Relaxed structures from a DFT study of these cases:
- bis(ethylcyclopentadienyl)ruthenium adsorbed on a full inhibitor layer of ethanethiol (bound by EtSH → C2H5S* + ½ H2; 6.3 per nm²) on bare Ru(0001)
- the reaction Ru(EtCp)2 → C14H17Ru* + H* (by C-H scission; Ru(EtCp)2 = bis(ethylcyclopentadienyl)ruthenium) at a full inhibitor layer of ethanethiol (bound by EtSH → C2H5S* + ½ H2; 6.3 per nm²) on bare Ru(0001)
- the reaction [C2H5S]* + Ru(EtCp)2 → EtCp* + [C2H5S]Ru(EtCp) (Ru(EtCp)2 = bis(ethylcyclopentadienyl)ruthenium) at a full inhibitor layer of ethanethiol (bound by EtSH → C2H5S* + ½ H2; 6.3 per nm²) on bare Ru(0001)
- bis(ethylcyclopentadienyl)ruthenium adsorbed on a full inhibitor layer of ethanethiol (bound by EtSH → C2H5S* + ½ H2; 6.3 per nm²), less one molecule per cell, on bare Ru(0001)
- the reaction Ru(EtCp)2 → C14H17Ru* + H* (by C-H scission; Ru(EtCp)2 = bis(ethylcyclopentadienyl)ruthenium) at a full inhibitor layer of ethanethiol (bound by EtSH → C2H5S* + ½ H2; 6.3 per nm²), less one molecule per cell, on bare Ru(0001)
- the reaction [C2H5S]* + Ru(EtCp)2 → EtCp* + [C2H5S]Ru(EtCp) (Ru(EtCp)2 = bis(ethylcyclopentadienyl)ruthenium) at a full inhibitor layer of ethanethiol (bound by EtSH → C2H5S* + ½ H2; 6.3 per nm²), less one molecule per cell, on bare Ru(0001)

They can include metastable forms and reference structures, such as a clean host or a free molecule. Learned potentials proposed many of the starting structures, and made any amorphous part.

A slab (C34H68Ru101S10), relaxed in r2SCAN+rVV10 with the first 50 atoms held:
213
Lattice="13.485 0 0 -6.7425 11.6784 0 0 0 30" pbc="T T F"
Ru 0 1.557 6
Ru 2.697 1.557 6
Ru 5.394 1.557 6
Ru 8.091 1.557 6
Ru 10.788 1.557 6
Ru -1.349 3.893 6
Ru 1.348 3.893 6
Ru 4.045 3.893 6
Ru 6.742 3.893 6
Ru 9.439 3.893 6
Ru -2.697 6.229 6
Ru 0 6.229 6
Ru 2.697 6.229 6
Ru 5.394 6.229 6
Ru 8.091 6.229 6
Ru -4.046 8.564 6
Ru -1.349 8.564 6
Ru 1.348 8.564 6
Ru 4.045 8.564 6
Ru 6.742 8.564 6
Ru -5.394 10.9 6
Ru -2.697 10.9 6
Ru 0 10.9 6
Ru 2.697 10.9 6
Ru 5.394 10.9 6
Ru 1.348 0.779 8.126
Ru 4.045 0.779 8.126
Ru 6.742 0.779 8.126
Ru 9.439 0.779 8.126
Ru 12.136 0.779 8.126
Ru 0 3.114 8.126
Ru 2.697 3.114 8.126
Ru 5.394 3.114 8.126
Ru 8.091 3.114 8.126
Ru 10.788 3.114 8.126
Ru -1.349 5.45 8.126
Ru 1.348 5.45 8.126
Ru 4.045 5.45 8.126
Ru 6.742 5.45 8.126
Ru 9.439 5.45 8.126
Ru -2.697 7.786 8.126
Ru 0 7.786 8.126
Ru 2.697 7.786 8.126
Ru 5.394 7.786 8.126
Ru 8.091 7.786 8.126
Ru -4.046 10.121 8.126
Ru -1.349 10.121 8.126
Ru 1.348 10.121 8.126
Ru 4.045 10.121 8.126
Ru 6.742 10.121 8.126
Ru -0.002 1.551 10.229
Ru 2.695 1.554 10.246
Ru 5.392 1.564 10.244
Ru 10.79 1.551 10.24
Ru -1.35 3.894 10.24
Ru 4.043 3.89 10.247
Ru 6.743 3.887 10.218
Ru -2.698 6.227 10.242
Ru -0.002 6.228 10.231
Ru 2.699 6.222 10.242
Ru 5.38 6.236 10.24
Ru 8.098 6.216 10.247
Ru -4.043 8.564 10.239
Ru -1.357 8.572 10.243
Ru 1.353 8.56 10.246
Ru 4.045 8.565 10.247
Ru 6.736 8.563 10.235
Ru -2.7 10.897 10.242
Ru -0.007 10.898 10.234
Ru 8.09 1.584 10.27
Ru 1.352 3.886 10.253
Ru 9.428 3.877 10.266
Ru -5.394 10.901 10.253
Ru 2.699 10.898 10.254
Ru 5.385 10.9 10.251
Ru 1.34 0.779 12.31
Ru 4.012 0.774 12.322
Ru 6.733 0.774 12.304
Ru 9.475 0.771 12.274
Ru 12.102 0.759 12.316
Ru -0.014 3.106 12.303
Ru 2.735 3.139 12.335
Ru 5.402 3.09 12.297
Ru 10.788 3.104 12.312
Ru -1.33 5.441 12.304
Ru 1.354 5.444 12.3
Ru 4.018 5.443 12.33
Ru 6.74 5.471 12.288
Ru 9.466 5.501 12.321
Ru -2.725 7.787 12.321
Ru -0.005 7.784 12.3
Ru 2.723 7.803 12.319
Ru 5.406 7.766 12.315
Ru 8.099 7.789 12.292
Ru -4.027 10.15 12.325
Ru -1.337 10.114 12.31
Ru 1.351 10.11 12.294
Ru 4.003 10.126 12.349
Ru 6.735 10.119 12.305
Ru 8.178 3.078 12.557
S -0.099 1.579 14.021
S 6.643 3.982 13.968
S 0.003 6.248 14.022
S 6.738 8.589 14.027
S -0.01 10.921 14.023
S 3.535 4.182 14.298
S -3.223 6.547 14.264
S 3.492 8.816 14.283
S -3.272 11.229 14.268
S 9.681 3.019 14.377
H 8.674 0.897 14.93
H 10.432 0.788 14.965
H 1.309 8.908 15.245
C 9.582 1.4 15.274
H 1.392 4.392 15.324
H 8.121 6.778 15.27
H -5.402 11.49 15.296
H 2.311 1.287 15.439
C 2.322 0.201 15.549
H 2.352 5.868 15.501
H -4.368 8.219 15.531
H -1.707 9.186 15.514
C 2.372 4.781 15.583
C 9.105 7.128 15.566
C 2.269 9.301 15.572
H 2.22 10.389 15.568
H -1.709 4.601 15.741
H 5.078 6.903 15.741
C -0.537 1.672 15.822
H 5.161 2.309 15.827
H -1.367 2.379 15.831
C 6.599 3.896 15.797
C -0.411 6.307 15.833
C 6.327 8.653 15.838
C -0.488 10.932 15.816
H 5.19 11.448 15.769
H 5.503 0.037 15.862
H 6.837 1.769 15.867
H -1.179 7.075 15.873
H 5.548 9.409 15.883
H 7.602 4.164 16.137
H 5.889 4.672 16.08
C 6.15 2.525 16.237
H 0.319 2.133 16.321
H 0.489 6.664 16.34
H 7.223 9.024 16.34
C -1.043 9.606 16.274
C 12.572 0.343 16.443
C -0.928 5.003 16.389
C 5.836 7.336 16.399
H 0.393 11.241 16.383
H -0.138 4.263 16.493
H 6.645 6.621 16.524
H -0.246 8.895 16.476
H 6.701 11.414 16.672
C 9.542 1.633 16.775
H 9.577 5.501 16.912
C 9.507 6.591 16.926
H 2.789 7.686 16.93
C 2.664 8.772 16.938
C -3.989 11.45 16.939
H 2.896 3.232 17.009
C 2.822 4.322 16.958
H -3.959 10.361 17.022
H 8.656 2.198 17.066
H 10.414 2.193 17.12
H 3.744 0.155 17.196
H 3.8 4.735 17.218
H -1.619 9.741 17.193
H 9.521 0.676 17.307
H 6.108 2.463 17.329
H -3.013 6.984 17.252
H 3.604 9.212 17.282
H 12.03 0.51 17.377
H -1.356 5.177 17.381
H 5.384 7.504 17.382
H 2.05 0.15 17.688
H 2.108 4.649 17.721
H 8.764 6.876 17.679
H 1.891 9.017 17.675
H -0.688 7.812 18.352
H 6.581 0.455 18.881
H -3.701 8.769 18.92
H -0.066 10.365 18.871
H 1.37 11.331 19.21
C -1.046 7.391 19.28
H -2.374 9.855 19.259
C 0.292 11.269 19.369
H 0.299 5.624 19.58
C -2.998 9.074 19.705
C -0.523 6.231 19.929
C -2.134 7.904 20.06
H 2.123 9.27 20.27
H -4.339 10.536 20.572
C -3.777 9.653 20.879
C -0.049 11.231 20.853
H -1.131 11.314 20.99
C -1.283 6.017 21.118
C -2.272 7.044 21.198
Ru -0.296 7.958 21.24
C 1.523 9.153 21.159
H 7.129 0.43 21.348
H -4.49 8.929 21.278
C 0.43 9.995 21.55
H -3.101 9.936 21.689
H -1.136 5.221 21.832
H -3 7.154 21.987
H 2.42 7.342 22.123
C 1.681 8.128 22.141
C -0.08 9.474 22.783
C 0.689 8.327 23.149
H -0.906 9.887 23.342
H 0.546 7.718 24.028

A slab (C34H68Ru101S10), relaxed in r2SCAN+rVV10 with the first 50 atoms held:
213
Lattice="13.485 0 0 -6.7425 11.6784 0 0 0 30" pbc="T T F"
Ru 0 1.557 6
Ru 2.697 1.557 6
Ru 5.394 1.557 6
Ru 8.091 1.557 6
Ru 10.788 1.557 6
Ru -1.349 3.893 6
Ru 1.348 3.893 6
Ru 4.045 3.893 6
Ru 6.742 3.893 6
Ru 9.439 3.893 6
Ru -2.697 6.229 6
Ru 0 6.229 6
Ru 2.697 6.229 6
Ru 5.394 6.229 6
Ru 8.091 6.229 6
Ru -4.046 8.564 6
Ru -1.349 8.564 6
Ru 1.348 8.564 6
Ru 4.045 8.564 6
Ru 6.742 8.564 6
Ru -5.394 10.9 6
Ru -2.697 10.9 6
Ru 0 10.9 6
Ru 2.697 10.9 6
Ru 5.394 10.9 6
Ru 1.348 0.779 8.126
Ru 4.045 0.779 8.126
Ru 6.742 0.779 8.126
Ru 9.439 0.779 8.126
Ru 12.136 0.779 8.126
Ru 0 3.114 8.126
Ru 2.697 3.114 8.126
Ru 5.394 3.114 8.126
Ru 8.091 3.114 8.126
Ru 10.788 3.114 8.126
Ru -1.349 5.45 8.126
Ru 1.348 5.45 8.126
Ru 4.045 5.45 8.126
Ru 6.742 5.45 8.126
Ru 9.439 5.45 8.126
Ru -2.697 7.786 8.126
Ru 0 7.786 8.126
Ru 2.697 7.786 8.126
Ru 5.394 7.786 8.126
Ru 8.091 7.786 8.126
Ru -4.046 10.121 8.126
Ru -1.349 10.121 8.126
Ru 1.348 10.121 8.126
Ru 4.045 10.121 8.126
Ru 6.742 10.121 8.126
Ru -0.002 1.552 10.23
Ru 10.793 1.551 10.244
Ru -1.348 3.893 10.238
Ru 6.743 3.885 10.219
Ru -2.696 6.225 10.245
Ru -0.002 6.228 10.231
Ru 2.699 6.223 10.244
Ru 5.381 6.236 10.236
Ru 8.097 6.215 10.245
Ru -4.044 8.558 10.231
Ru -1.358 8.574 10.24
Ru 1.352 8.561 10.244
Ru 4.046 8.565 10.248
Ru 6.735 8.564 10.233
Ru -5.396 10.902 10.246
Ru -2.697 10.9 10.241
Ru -0.008 10.899 10.238
Ru 5.384 10.902 10.25
Ru 2.695 1.557 10.253
Ru 5.391 1.563 10.252
Ru 8.091 1.585 10.267
Ru 1.354 3.887 10.253
Ru 4.045 3.889 10.253
Ru 9.428 3.877 10.27
Ru 2.698 10.898 10.254
Ru 1.344 0.777 12.308
Ru 4.004 0.775 12.336
Ru 6.739 0.77 12.304
Ru 9.472 0.772 12.275
Ru 12.109 0.76 12.325
Ru -0.008 3.098 12.301
Ru 2.734 3.146 12.348
Ru 5.4 3.084 12.308
Ru 10.794 3.106 12.312
Ru -1.332 5.437 12.304
Ru 1.355 5.446 12.3
Ru 4.024 5.447 12.327
Ru 6.74 5.463 12.282
Ru 9.462 5.504 12.328
Ru -2.724 7.78 12.315
Ru -0.006 7.779 12.294
Ru 2.719 7.806 12.319
Ru 5.404 7.765 12.313
Ru 8.095 7.788 12.291
Ru -4.032 10.134 12.297
Ru -1.339 10.114 12.316
Ru 1.354 10.109 12.293
Ru 4.003 10.127 12.347
Ru 6.735 10.119 12.295
Ru 8.186 3.079 12.565
S -0.079 1.595 14.037
S 6.653 3.993 13.971
S -0.008 6.267 14.018
S 6.722 8.615 14.018
S -0.006 10.936 14.029
S -3.254 11.111 14.235
S 3.534 4.24 14.313
S -3.241 6.575 14.28
S 3.46 8.831 14.289
S 9.704 3.035 14.378
H 8.747 0.894 14.935
H 10.511 0.823 14.964
H -5.437 11.546 15.163
C 9.647 1.415 15.276
H 8.126 6.838 15.345
H 1.276 8.937 15.281
H 1.445 4.521 15.447
H 2.36 6.033 15.361
H -4.418 8.335 15.385
C 2.426 4.968 15.587
C 9.106 7.259 15.554
C 2.244 9.333 15.583
H 2.192 10.421 15.563
C -4.443 11.451 15.593
H 5.585 0.356 15.749
H 2.754 1.866 15.723
C -0.455 1.953 15.817
H -1.303 2.637 15.757
C 6.726 4.175 15.79
C -0.351 6.584 15.815
H -1.098 7.374 15.775
C 6.335 8.874 15.815
H 5.559 9.639 15.789
C -0.433 11.225 15.814
H 5.112 7.111 15.915
H 7.767 4.422 16.018
H 6.091 5.038 15.982
H -1.788 9.559 15.964
H -1.697 4.923 16.051
H 11.94 0.128 16.226
H 6.836 2.077 16.223
H 0.411 2.506 16.187
H 5.198 2.733 16.209
H 0.576 6.985 16.23
H -4.413 10.542 16.203
H 7.24 9.296 16.257
H 0.482 11.599 16.279
C 2.737 0.99 16.377
C 6.231 2.938 16.495
C 5.865 7.621 16.521
C -0.855 5.379 16.576
C -1 10.034 16.553
C 12.73 0.736 16.667
H -0.078 4.631 16.718
H 6.688 6.938 16.721
H 0.118 0.101 16.802
H 3.743 0.846 16.779
C 9.611 1.656 16.777
H -0.236 9.293 16.785
H 2.843 7.749 16.945
C 2.673 8.829 16.948
C 2.973 4.726 16.983
C -3.907 6.924 16.955
H 8.713 2.199 17.071
H 10.469 2.246 17.105
H 3.963 5.173 17.106
H 9.661 5.845 17.102
H 2.077 1.183 17.229
H 3.057 3.661 17.205
H -2.934 7.37 17.169
H 9.628 0.705 17.32
H 3.598 9.309 17.277
H 5.412 7.88 17.481
H -1.433 10.381 17.498
H 6.281 3.073 17.58
H -1.199 5.692 17.567
H 12.397 1.057 17.659
H 2.311 5.175 17.731
H 8.873 7.318 17.695
H 1.902 9.049 17.692
H -3.828 10.254 18.131
H 6.642 0.575 18.382
H 6.683 9.618 18.559
H 4.365 1.892 18.718
H 0.856 0.192 19.161
C -3.751 10.047 19.188
H 1.805 10.891 19.24
H -1.811 8.933 19.345
H 5.433 10.622 19.302
C 6.928 0.637 19.436
H 7.62 1.486 19.508
C 6.384 10.116 19.484
C 4.537 1.615 19.748
H 0.259 10.175 19.733
C -2.678 9.355 19.831
C 0.912 11.043 19.849
C -6.02 11.103 19.93
C 5.708 0.953 20.242
H 6.223 9.345 20.24
C -4.711 10.426 20.182
Ru -2.809 11.389 20.62
C 3.648 1.852 20.841
H 2.682 2.332 20.785
H -6.338 11.622 20.838
H 1.229 11.084 20.893
C -2.967 9.304 21.23
C -4.221 9.955 21.443
C 5.529 0.78 21.653
C 4.264 1.334 22.022
H -2.35 8.848 21.989
H 6.231 0.312 22.327
H -4.716 10.086 22.394
H 3.846 1.354 23.017

A slab (C20H50Ru100S10), relaxed in r2SCAN+rVV10 with the first 50 atoms held:
180
Lattice="13.485 0 0 -6.7425 11.6784 0 0 0 25" pbc="T T F"
Ru 0 1.557 6
Ru 2.697 1.557 6
Ru 5.394 1.557 6
Ru 8.091 1.557 6
Ru 10.788 1.557 6
Ru -1.349 3.893 6
Ru 1.348 3.893 6
Ru 4.045 3.893 6
Ru 6.742 3.893 6
Ru 9.439 3.893 6
Ru -2.697 6.229 6
Ru 0 6.229 6
Ru 2.697 6.229 6
Ru 5.394 6.229 6
Ru 8.091 6.229 6
Ru -4.046 8.564 6
Ru -1.349 8.564 6
Ru 1.348 8.564 6
Ru 4.045 8.564 6
Ru 6.742 8.564 6
Ru -5.394 10.9 6
Ru -2.697 10.9 6
Ru 0 10.9 6
Ru 2.697 10.9 6
Ru 5.394 10.9 6
Ru 1.348 0.779 8.126
Ru 4.045 0.779 8.126
Ru 6.742 0.779 8.126
Ru 9.439 0.779 8.126
Ru 12.136 0.779 8.126
Ru 0 3.114 8.126
Ru 2.697 3.114 8.126
Ru 5.394 3.114 8.126
Ru 8.091 3.114 8.126
Ru 10.788 3.114 8.126
Ru -1.349 5.45 8.126
Ru 1.348 5.45 8.126
Ru 4.045 5.45 8.126
Ru 6.742 5.45 8.126
Ru 9.439 5.45 8.126
Ru -2.697 7.786 8.126
Ru 0 7.786 8.126
Ru 2.697 7.786 8.126
Ru 5.394 7.786 8.126
Ru 8.091 7.786 8.126
Ru -4.046 10.121 8.126
Ru -1.349 10.121 8.126
Ru 1.348 10.121 8.126
Ru 4.045 10.121 8.126
Ru 6.742 10.121 8.126
Ru -0.002 1.552 10.231
Ru 10.793 1.551 10.244
Ru -1.347 3.892 10.239
Ru 6.743 3.885 10.218
Ru -2.696 6.225 10.244
Ru -0.002 6.228 10.231
Ru 2.698 6.223 10.243
Ru 5.381 6.237 10.233
Ru 8.098 6.216 10.244
Ru -4.044 8.559 10.231
Ru -1.358 8.574 10.241
Ru 1.351 8.561 10.245
Ru 4.045 8.565 10.248
Ru 6.735 8.564 10.232
Ru -5.395 10.902 10.246
Ru -2.698 10.9 10.242
Ru -0.009 10.9 10.239
Ru 5.384 10.902 10.249
Ru 2.695 1.557 10.254
Ru 5.392 1.564 10.253
Ru 8.09 1.584 10.268
Ru 1.353 3.886 10.253
Ru 4.045 3.889 10.253
Ru 9.429 3.876 10.269
Ru 2.698 10.898 10.255
Ru 1.346 0.775 12.31
Ru 4.004 0.777 12.336
Ru 6.739 0.772 12.306
Ru 9.472 0.772 12.275
Ru 12.109 0.759 12.325
Ru -0.008 3.094 12.303
Ru 2.733 3.148 12.347
Ru 5.4 3.087 12.311
Ru 10.795 3.105 12.312
Ru -1.332 5.436 12.304
Ru 1.355 5.445 12.3
Ru 4.024 5.45 12.323
Ru 6.74 5.467 12.279
Ru 9.463 5.503 12.324
Ru -2.724 7.781 12.315
Ru -0.006 7.78 12.295
Ru 2.719 7.806 12.32
Ru 5.404 7.765 12.313
Ru 8.097 7.788 12.29
Ru -4.032 10.134 12.3
Ru -1.339 10.115 12.319
Ru 1.352 10.11 12.295
Ru 4.003 10.125 12.348
Ru 6.735 10.118 12.295
Ru 8.185 3.08 12.562
S -0.081 1.583 14.04
S 6.656 4.001 13.967
S -0.006 6.26 14.017
S 6.724 8.613 14.018
S -0.011 10.936 14.034
S -3.264 11.122 14.238
S 3.54 4.25 14.306
S -3.238 6.564 14.274
S 3.461 8.831 14.29
S 9.7 3.034 14.377
H 8.731 0.898 14.932
H 10.495 0.816 14.963
H -5.434 11.492 15.21
C 9.633 1.413 15.274
H 2.361 6.048 15.342
H 8.119 6.795 15.324
H 1.281 8.948 15.288
H -4.431 8.294 15.414
H 1.464 4.527 15.465
H 2.192 10.442 15.529
H 2.669 1.908 15.637
C 2.442 4.988 15.584
C 9.095 7.213 15.553
C 2.248 9.356 15.577
C -4.428 11.467 15.621
H -1.345 2.614 15.736
H 5.544 0.284 15.778
C -0.484 1.947 15.812
C 6.712 4.124 15.793
C -0.357 6.548 15.816
H -1.114 7.327 15.783
C 6.345 8.889 15.814
H -1.789 9.458 15.847
H 5.568 9.652 15.78
C -0.469 11.157 15.824
H 7.749 4.365 16.042
H -1.684 4.87 16.025
H 6.069 4.975 16.014
H 5.082 7.158 15.967
H 6.834 2.01 16.116
H 5.192 2.653 16.103
H 11.932 0.116 16.238
H 0.365 2.52 16.184
H 0.564 6.956 16.239
H 7.249 9.318 16.249
C 2.699 1.066 16.334
H -4.331 10.597 16.281
H 0.431 11.518 16.327
C 6.215 2.849 16.425
C 5.877 7.646 16.536
C -1.043 9.928 16.493
C -0.852 5.329 16.561
C 12.716 0.735 16.674
H 3.713 0.999 16.734
H -0.067 4.589 16.7
H 6.688 6.938 16.692
H -0.273 9.198 16.733
H 0.111 0.111 16.812
C 9.596 1.653 16.775
C -3.924 6.841 16.947
C 3.014 4.773 16.973
H 2.804 7.806 16.996
C 2.681 8.891 16.954
H 8.696 2.194 17.067
H 10.452 2.243 17.105
H 3.992 5.249 17.077
H 9.65 5.758 17.062
H 2.029 1.27 17.176
H 3.132 3.713 17.204
H -2.954 7.286 17.177
H 3.63 9.345 17.247
H 9.613 0.702 17.318
H -1.535 10.22 17.427
H 6.238 2.921 17.517
H 5.48 7.916 17.519
H -1.205 5.629 17.552
H 12.381 1.061 17.662
H 2.35 5.211 17.726
H 8.845 7.206 17.692
H 1.933 9.178 17.7

A slab (C20H50Ru100S10), relaxed in r2SCAN+rVV10 with the first 50 atoms held:
180
Lattice="13.485 0 0 -6.7425 11.6784 0 0 0 25" pbc="T T F"
Ru 0 1.557 6
Ru 2.697 1.557 6
Ru 5.394 1.557 6
Ru 8.091 1.557 6
Ru 10.788 1.557 6
Ru -1.349 3.893 6
Ru 1.348 3.893 6
Ru 4.045 3.893 6
Ru 6.742 3.893 6
Ru 9.439 3.893 6
Ru -2.697 6.229 6
Ru 0 6.229 6
Ru 2.697 6.229 6
Ru 5.394 6.229 6
Ru 8.091 6.229 6
Ru -4.046 8.564 6
Ru -1.349 8.564 6
Ru 1.348 8.564 6
Ru 4.045 8.564 6
Ru 6.742 8.564 6
Ru -5.394 10.9 6
Ru -2.697 10.9 6
Ru 0 10.9 6
Ru 2.697 10.9 6
Ru 5.394 10.9 6
Ru 1.348 0.779 8.126
Ru 4.045 0.779 8.126
Ru 6.742 0.779 8.126
Ru 9.439 0.779 8.126
Ru 12.136 0.779 8.126
Ru 0 3.114 8.126
Ru 2.697 3.114 8.126
Ru 5.394 3.114 8.126
Ru 8.091 3.114 8.126
Ru 10.788 3.114 8.126
Ru -1.349 5.45 8.126
Ru 1.348 5.45 8.126
Ru 4.045 5.45 8.126
Ru 6.742 5.45 8.126
Ru 9.439 5.45 8.126
Ru -2.697 7.786 8.126
Ru 0 7.786 8.126
Ru 2.697 7.786 8.126
Ru 5.394 7.786 8.126
Ru 8.091 7.786 8.126
Ru -4.046 10.121 8.126
Ru -1.349 10.121 8.126
Ru 1.348 10.121 8.126
Ru 4.045 10.121 8.126
Ru 6.742 10.121 8.126
Ru 0.003 1.552 10.224
Ru 5.395 1.569 10.23
Ru 8.097 1.553 10.223
Ru -1.355 3.888 10.242
Ru 4.045 3.891 10.25
Ru 6.748 3.892 10.233
Ru -2.692 6.225 10.244
Ru -0.002 6.226 10.227
Ru 2.694 6.226 10.235
Ru 5.397 6.24 10.237
Ru -1.344 8.562 10.238
Ru 1.348 8.559 10.246
Ru 4.045 8.562 10.238
Ru 6.744 8.562 10.224
Ru -2.688 10.889 10.24
Ru 0.003 10.896 10.222
Ru 2.697 10.889 10.243
Ru 2.682 1.554 10.261
Ru 10.794 1.552 10.252
Ru 1.352 3.877 10.266
Ru 9.45 3.889 10.255
Ru 8.094 6.247 10.274
Ru -4.062 8.555 10.276
Ru -5.387 10.914 10.279
Ru 5.394 10.908 10.258
Ru 12.136 0.749 12.317
Ru 4.039 0.772 12.272
Ru 6.731 0.758 12.279
Ru 9.459 0.81 12.296
Ru -0.01 3.127 12.304
Ru 5.41 3.097 12.311
Ru 8.074 3.106 12.296
Ru 2.73 3.173 12.347
Ru -1.35 5.429 12.304
Ru 6.737 5.444 12.304
Ru 9.48 5.426 12.299
Ru 1.353 5.454 12.296
Ru 4.022 5.463 12.301
Ru -2.713 7.783 12.303
Ru -0.018 7.76 12.294
Ru 2.721 7.802 12.305
Ru 5.403 7.774 12.291
Ru -4.002 10.126 12.301
Ru -1.354 10.102 12.309
Ru 1.344 10.12 12.308
Ru 4.005 10.115 12.338
Ru 6.732 10.138 12.31
Ru 10.77 3.09 12.351
Ru 1.426 0.767 12.571
Ru 8.151 7.745 12.554
S -0.107 1.646 14.021
S 6.788 3.923 14.046
S 6.617 8.645 13.996
S -0.048 10.957 14.037
S -0.147 6.296 14.074
S 2.969 0.153 14.217
S 9.7 2.025 14.27
S 3.497 4.333 14.28
S -3.844 7.213 14.255
S 3.434 8.766 14.288
H 11.356 0.566 15.239
H 4.296 1.773 15.322
H -4.528 9.261 15.338
H 1.385 4.433 15.427
H 2.168 6.011 15.375
H 1.322 8.401 15.368
H -2.798 9.033 15.384
H 2.998 11.637 15.437
C 10.357 0.852 15.539
H 2.616 2.174 15.463
H 1.845 10.071 15.538
C 3.325 1.363 15.595
C 2.333 4.952 15.574
H -1.953 6.217 15.604
H 5.302 6.588 15.593
C -3.75 8.537 15.572
C 2.175 9.039 15.604
H 5.866 0.703 15.747
H 7.992 2.828 15.738
C -0.974 6.687 15.699
H -1.097 7.77 15.68
C 7.387 3.735 15.782
C 6.366 8.439 15.803
C -0.155 11.568 15.794
C 0.023 1.526 15.864
H 8.07 4.574 15.94
H 7.031 6.398 15.868
H -5.763 11.273 15.941
H 7.567 0.326 16.005
H 5.472 9.033 15.991
H 5.972 11.199 15.966
C 6.157 6.988 16.145
H -0.862 2.047 16.226
H 0.894 2.108 16.162
C 0.086 0.087 16.327
H 7.212 8.892 16.317
H -1.515 10.065 16.528
H 5.627 2.811 16.614
C 6.295 3.649 16.819
C -0.559 10.511 16.8
C 10.264 1.439 16.936
H 5.689 4.549 16.852
H -0.107 5.145 16.945
C -0.255 6.225 16.944
H 0.173 9.71 16.87
C 3.311 0.761 16.986
H 10.704 2.438 16.985
C 2.908 4.727 16.961
H 3.212 7.724 16.983
C -3.857 7.984 16.977
C 2.788 8.73 16.959
H -3.004 11.437 16.994
H 3.195 3.686 17.12
H 3.793 5.343 17.123
H 0.717 6.705 17.059
H 8.702 7.426 17.125
H 5.98 6.877 17.22
H -3.029 7.316 17.213
H 3.588 9.437 17.195
H 9.225 1.533 17.261
H 0.098 0.034 17.42
H 2.307 0.697 17.399
H 10.78 0.799 17.659
H 3.91 1.378 17.663
H 2.173 4.995 17.725
H -3.838 8.805 17.702
H 6.742 3.494 17.806
H -0.858 6.479 17.822
H 2.04 8.802 17.755
H -0.666 10.962 17.792
